Relaxed structures: Cu6Sn5 with Pb on 3 of 10 Sn sites

The cell and atoms relaxed within their starting symmetry. The learned potential PET-MAD chose the sites of any additives.

The crystal (Cu12Pb3Sn7), relaxed in r2SCAN:
22
Lattice="6.6578 -0.0453 0.0029 2.573 6.1166 -0.0323 1.2643 0.7749 9.8269" pbc="T T T"
Sn 4.967 4.753 0.228
Cu 1.947 1.29 1.007
Sn 8.105 3.961 1.372
Cu 3.798 2.783 1.908
Pb 6.158 1.44 2.418
Cu 3.551 5.338 2.385
Cu 5.826 4.186 2.755
Sn 3.001 0.644 3.514
Cu 7.901 5.304 3.783
Pb 3.581 3.701 4.616
Cu 3.217 6.463 4.946
Pb 6.938 3.123 5.199
Cu 2.596 1.502 6.072
Sn 7.459 6.22 6.299
Cu 4.664 2.732 7.042
Cu 6.958 1.48 7.408
Sn 4.327 5.417 7.393
Cu 6.646 4.101 7.856
Sn 2.382 2.921 8.416
Cu 8.577 5.54 8.744
Sn 5.536 2.088 9.541
Cu 3.858 6.87 9.749
